Relaxed surfaces of VWAsP (Pmn21)

Miller indices refer to the conventional cell with roughly a = 3.3 Å, b = 5.8 Å, c = 6.2 Å. A slab's termination, or an adsorbate's site, needn't be the most stable one. Unless it was free, the lattice is the bulk crystal's, which may come from another functional.

A (011) slab with O added as an adsorbate (8 As, 1 O, 8 P, 8 V and 8 W atoms), relaxed in RPBE with the first 16 atoms held:
33
Lattice="6.6682 0 0 3.3341 8.5842 0 0 0 22.2759" pbc="T T F"
P 3.331 6.532 6.105
P 6.665 6.532 6.105
As 3.334 2.74 6.633
As 6.668 2.74 6.633
V 4.997 4.872 6.904
V 8.332 4.872 6.904
V 3.334 0.25 7.145
V 6.668 0.25 7.145
W 3.334 6.308 8.513
W 6.668 6.308 8.513
W 1.667 1.975 8.557
W 5.002 1.975 8.557
P 5.001 8.171 8.722
P 8.335 8.171 8.722
As 5.001 4.513 9.379
As 8.335 4.513 9.379
P 3.334 2.311 10.405
P 6.668 2.307 10.428
As 3.334 7.338 10.918
V 1.693 0.678 11.169
V 4.973 0.678 11.17
As 6.669 7.264 11.222
V 6.666 4.845 11.334
V 3.335 4.852 11.295
W 3.338 2.279 12.758
W 6.669 2.273 12.781
P 1.671 4.168 12.932
P 4.998 4.168 12.935
W 4.673 6.587 12.919
W 8.667 6.586 12.921
As 1.694 0.573 13.743
As 4.976 0.572 13.744
O 3.336 6.531 14.347

A (011) slab with O added as an adsorbate (8 As, 1 O, 8 P, 8 V and 8 W atoms), relaxed in RPBE with the first 16 atoms held:
33
Lattice="6.6682 0 0 3.3341 8.5842 0 0 0 22.2759" pbc="T T F"
As 1.667 0.388 6.116
As 5.001 0.388 6.116
P 1.667 4.116 6.732
P 5.001 4.116 6.732
W 3.335 2.21 7.018
W 6.669 2.21 7.018
W 5.001 6.49 7.099
W 8.335 6.49 7.099
V 3.334 4.844 8.468
V 6.668 4.844 8.468
V 1.667 0.703 8.632
V 5.001 0.703 8.632
As 3.334 7.337 8.801
As 6.668 7.337 8.801
P 3.334 2.338 9.379
P 6.668 2.338 9.379
As 5.001 4.5 10.412
As 8.335 4.515 10.401
P 5.001 8.157 10.951
W 1.666 1.975 11.224
W 5.004 1.946 11.26
W 3.316 6.297 11.252
W 6.685 6.297 11.253
P 8.335 8.19 11.383
V 0.414 0.129 12.902
V 2.919 0.131 12.901
V 8.332 4.693 12.861
V 4.998 4.775 12.887
As 3.341 2.661 13.121
As 6.662 2.663 13.122
P 3.295 6.232 13.692
P 6.702 6.23 13.693
O 1.667 0.119 14.211

A (011) slab (8 As, 8 P, 8 V and 8 W atoms), relaxed in RPBE with the first 16 atoms held:
32
Lattice="6.6682 0 0 3.3341 8.5842 0 0 0 22.2759" pbc="T T F"
P 3.331 6.532 6.105
P 6.665 6.532 6.105
As 3.334 2.74 6.633
As 6.668 2.74 6.633
V 4.997 4.872 6.904
V 8.332 4.872 6.904
V 3.334 0.25 7.145
V 6.668 0.25 7.145
W 3.334 6.308 8.513
W 6.668 6.308 8.513
W 1.667 1.975 8.557
W 5.002 1.975 8.557
P 5.001 8.171 8.722
P 8.335 8.171 8.722
As 5.001 4.513 9.379
As 8.335 4.513 9.379
P 3.334 2.325 10.431
P 6.668 2.316 10.432
As 3.332 7.289 10.996
As 6.669 7.289 10.996
V 1.671 0.684 11.148
V 4.998 0.686 11.151
V 3.336 4.814 11.417
V 6.665 4.815 11.418
W 4.999 6.442 12.709
W 8.336 6.441 12.711
W 3.334 2.174 12.79
W 6.666 2.18 12.789
P 1.666 4.075 13.133
P 5 4.076 13.138
As 1.665 0.355 13.663
As 5.003 0.355 13.667
